Relaxed structures: Ia-3 AgSbF6(100) on Fm-3m SrS(100)

1 cell of AgSbF6(100) on 5 of SrS(100), with [010] along [01-3]; the film is strained by −0.6% and −0.6% in the plane and +0.7% along its normal. The learned potential PET-MAD placed the film on the substrate, for up to three pairs of terminations. DFT then relaxed up to 6 Å on each side of the interface, with the rest of the substrate held and the rest of the film rigid, and the same atoms of each slab alone.

The interface (16 Ag, 96 F, 30 S, 16 Sb and 30 Sr atoms), relaxed in r2SCAN+rVV10:
188
Lattice="4.2603 8.5205 0 -8.5205 4.2603 0 0 0 50.4" pbc="T T F"
Sr -2.126 2.133 7.648
S -8.517 4.264 7.602
S -4.257 4.264 7.602
S 0.004 4.264 7.602
Sr -6.387 6.393 7.648
Sr -2.126 6.393 7.648
Sr 2.134 6.393 7.648
S -4.257 8.524 7.602
S 0.004 8.524 7.602
Sr -2.126 10.653 7.648
S -2.127 2.134 10.605
Sr -8.516 4.264 10.59
Sr -4.255 4.264 10.59
Sr 0.005 4.264 10.59
S -6.387 6.395 10.605
S -2.127 6.395 10.605
S 2.133 6.395 10.605
Sr -4.255 8.524 10.59
Sr 0.005 8.524 10.59
S -2.127 10.655 10.605
S 0 0 13.612
Sr -2.13 2.13 13.612
S -4.26 4.26 13.612
S 0 4.26 13.612
Sr -6.39 6.39 13.612
Sr -2.13 6.39 13.612
Sr 2.13 6.39 13.612
S -4.26 8.521 13.612
S 0 8.521 13.612
Sr -2.13 10.651 13.612
Sr 0 0 16.625
S -2.13 2.13 16.625
Sr -4.26 4.26 16.625
Sr 0 4.26 16.625
S -6.39 6.39 16.625
S -2.13 6.39 16.625
S 2.13 6.39 16.625
Sr -4.26 8.521 16.625
Sr 0 8.521 16.625
S -2.13 10.651 16.625
S -8.516 4.262 19.629
S -4.277 4.268 19.622
Sr -6.412 6.401 19.568
Sr -2.097 6.384 19.642
Sr 2.088 6.4 19.633
S -4.26 8.525 19.589
Sr -2.124 10.656 19.573
Sr -2.133 2.136 19.66
S -0.001 4.251 19.68
S -0.016 8.542 19.689
S -6.417 6.39 22.499
Sr -4.267 8.53 22.472
S -2.131 10.677 22.533
S -2.146 2.138 22.628
Sr -4.177 4.259 22.591
S -2.164 6.412 22.59
S 2.154 6.375 22.556
Sr 4.148 8.549 22.61
Sr 0.017 8.48 22.848
Sr -0.042 4.314 22.888
Ag -5.797 6.523 24.752
Ag -2.707 10.683 24.794
F -4.726 4.271 25.145
F -7.925 4.535 25.155
F 0.73 5.489 25.283
F -1.162 7.933 25.362
F 0.077 2.818 25.5
F 0.006 10.271 25.604
F 3.189 6.675 25.668
F -3.515 6.764 25.738
F -1.809 0.924 26.137
F -2.351 3.677 26.173
F -5.649 8.355 26.153
F -3.176 9.326 26.539
Sb -0.058 1.313 26.647
Sb -4.107 3.286 26.686
Sb 1.973 5.676 26.707
Sb -2.284 7.655 26.861
F -6.747 5.901 27.118
F -5.943 3.033 27.153
F -1.427 6.049 27.332
F 1.104 7.254 27.279
F -4.136 4.864 27.743
F 0.871 4.577 27.794
F -4.265 12.554 27.753
F -1.129 8.687 27.957
F -0.653 2.315 28.136
F -3.523 2.318 28.204
F -5.36 10.018 28.192
F -3.485 7.508 28.328
Ag -3.236 10.727 29.027
Ag -1.093 4.44 29.179
Ag -5.395 6.36 29.22
Ag 0.906 8.639 29.241
F -5.599 3.306 30.138
F -7.38 5.504 30.136
F 1.322 6.474 30.138
F -1.518 6.597 30.136
F 1.899 3.915 30.494
F -3.193 4.366 30.487
F 2.999 8.705 30.481
F -2.094 9.158 30.493
F -0.901 2.83 30.99
F -4.003 7.277 30.991
F -4.714 10.053 30.988
F 0.706 10.244 30.994
Sb -0.097 1.211 31.58
Sb -4.362 3.341 31.583
Sb 2.032 5.468 31.587
Sb -2.227 7.604 31.585
F -5.157 4.964 32.172
F 0.254 5.149 32.181
F -0.45 7.927 32.178
F -3.56 12.372 32.172
F 1.063 2.242 32.681
F -2.353 6.052 32.678
F 2.161 7.021 32.678
F -1.261 10.832 32.685
F -1.334 1.178 33.024
F -3.129 3.371 33.03
F -2.941 8.609 33.033
F -5.774 8.722 33.033
Ag -1.166 4.405 33.996
Ag -5.425 6.534 33.997
Ag 0.969 8.671 33.997
Ag -3.298 10.799 33.992
F -5.068 4.344 34.964
F -7.909 4.467 34.962
F 0.791 5.436 34.964
F -0.99 7.634 34.962
F 0.036 2.767 35.319
F 3.197 6.497 35.313
F -3.391 6.574 35.307
F -0.232 10.305 35.32
F -2.584 3.663 35.814
F -5.684 8.114 35.82
F -3.032 9.221 35.816
F 2.388 9.407 35.817
Sb -0.097 1.214 36.411
Sb -4.359 3.338 36.413
Sb 2.029 5.471 36.409
Sb -2.227 7.601 36.406
F -6.84 5.797 37.004
F -1.43 5.982 36.998
F 1.233 7.094 36.998
F -1.876 11.54 37.007
F 0.869 4.441 37.511
F -4.229 4.891 37.504
F 4.037 8.182 37.504
F -1.067 8.632 37.507
F -3.464 7.569 37.85
F -0.811 2.218 37.859
F -3.644 2.332 37.859
F -5.259 9.761 37.856
Ag -5.542 6.813 38.716
Ag -3.187 10.543 38.722
Ag -1.373 4.364 38.775
Ag 1.156 8.702 38.781
F -5.694 3.287 39.806
F -7.266 5.516 39.8
F -1.593 6.422 39.985
F 1.384 6.65 40
F 1.87 4.099 40.198
F -2.083 8.98 40.184
F -3.249 4.274 40.337
F 3.057 8.782 40.324
F -0.789 2.822 40.623
F -4.098 7.204 40.594
F -4.627 10.127 40.597
F 0.602 10.249 40.634
Sb 0.101 1.249 41.302
Sb -4.555 3.296 41.32
Sb 2.187 5.573 41.364
Sb -2.386 7.507 41.352
F -7.74 3.91 41.984
F -5.242 4.896 41.992
F 0.423 5.339 42.079
F -0.618 7.748 42.052
F 1.171 2.404 42.324
F -1.371 10.659 42.335
F -2.517 5.967 42.473
F 2.329 7.114 42.476
F -3.045 8.575 42.726
F -5.658 8.757 42.725
F -1.133 1.401 42.806
F -3.334 3.151 42.838
Ag -1.179 3.997 42.832
Ag 0.98 9.084 42.856

The strained slab of Ia-3 AgSbF6(100) alone (16 Ag, 96 F and 16 Sb atoms), relaxed in r2SCAN+rVV10:
128
Lattice="4.2603 8.5205 0 -8.5205 4.2603 0 0 0 30.72" pbc="T T F"
Ag -5.79 6.276 6.449
F -5.141 4.054 6.547
F -7.88 4.759 6.524
Ag -2.974 11.057 6.475
F 0.754 5.54 6.625
F -1.009 7.533 6.621
F -3.406 6.384 6.889
F 3.156 6.681 6.88
F 0.058 2.94 7.021
F -0.295 10.132 7.035
F -5.658 8.344 7.294
F -3.113 8.983 7.297
F -1.885 0.983 7.38
F -2.614 3.57 7.399
Sb -0.192 1.387 8.039
Sb 2.009 5.643 7.991
Sb -2.255 7.425 7.993
Sb -4.307 3.162 8.057
F -6.92 5.891 8.7
F -1.461 5.876 8.735
F 1.223 7.195 8.736
F -1.837 11.432 8.719
F -4.309 4.786 9.04
F 4.072 8.278 9.015
F 1.009 4.522 9.16
F -1.251 8.546 9.159
F -3.584 7.413 9.362
F -5.175 9.914 9.354
F -3.621 2.247 9.564
F -0.873 2.296 9.551
Ag -0.931 4.465 10.616
Ag -5.379 6.379 10.568
Ag 0.674 8.592 10.625
Ag -3.4 10.966 10.578
F -5.625 3.3 11.497
F -7.405 5.498 11.495
F 1.297 6.468 11.496
F -1.543 6.591 11.495
F -3.218 4.361 11.845
F 2.974 8.699 11.839
F 1.873 3.909 11.853
F -2.12 9.152 11.851
F -0.927 2.824 12.348
F -4.028 7.271 12.35
F -4.74 10.047 12.347
F 0.681 10.238 12.352
Sb -0.123 1.205 12.939
Sb -4.387 3.336 12.941
Sb 2.006 5.463 12.945
Sb -2.253 7.598 12.944
F -5.183 4.958 13.53
F 0.229 5.143 13.54
F -0.475 7.921 13.537
F -3.586 12.366 13.531
F 1.038 2.236 14.04
F -2.379 6.046 14.036
F 2.136 7.015 14.036
F -1.286 10.826 14.043
F -1.359 1.173 14.383
F -3.154 3.365 14.389
F -2.966 8.603 14.391
F -5.799 8.716 14.392
Ag -1.191 4.399 15.355
Ag -5.45 6.528 15.356
Ag 0.944 8.665 15.356
Ag -3.324 10.793 15.351
F -5.094 4.338 16.323
F -7.934 4.461 16.321
F 0.766 5.43 16.323
F -1.015 7.628 16.321
F 0.01 2.761 16.677
F 3.172 6.491 16.671
F -3.417 6.569 16.665
F -0.257 10.3 16.679
F -2.61 3.657 17.173
F -5.71 8.108 17.178
F -3.057 9.215 17.174
F 2.363 9.402 17.176
Sb -0.122 1.208 17.77
Sb -4.384 3.332 17.771
Sb 2.004 5.466 17.767
Sb -2.253 7.595 17.765
F -6.865 5.791 18.363
F -1.455 5.976 18.357
F 1.208 7.088 18.356
F -1.901 11.534 18.366
F 0.844 4.435 18.869
F -4.255 4.885 18.862
F 4.012 8.177 18.863
F -1.093 8.626 18.866
F -0.836 2.212 19.217
F -3.669 2.326 19.218
F -3.489 7.563 19.209
F -5.284 9.755 19.215
Ag -1.398 4.358 20.133
Ag -5.567 6.807 20.075
Ag 1.131 8.696 20.14
Ag -3.212 10.537 20.081
F -5.72 3.281 21.164
F -7.291 5.51 21.159
F -1.618 6.416 21.343
F 1.359 6.644 21.359
F -2.108 8.975 21.543
F 1.845 4.093 21.557
F -3.274 4.269 21.696
F 3.032 8.776 21.683
F -0.815 2.817 21.981
F -4.123 7.198 21.953
F -4.652 10.121 21.956
F 0.577 10.243 21.992
Sb 0.076 1.243 22.661
Sb -4.58 3.29 22.678
Sb 2.162 5.567 22.723
Sb -2.412 7.501 22.71
F -7.765 3.904 23.343
F -5.268 4.89 23.351
F 0.398 5.333 23.437
F -0.644 7.742 23.41
F 1.145 2.398 23.682
F -1.397 10.654 23.694
F -2.542 5.961 23.831
F 2.304 7.108 23.835
F -3.071 8.569 24.085
F -5.683 8.752 24.084
F -1.158 1.395 24.165
F -3.359 3.146 24.197
Ag -1.204 3.991 24.19
Ag 0.955 9.078 24.215
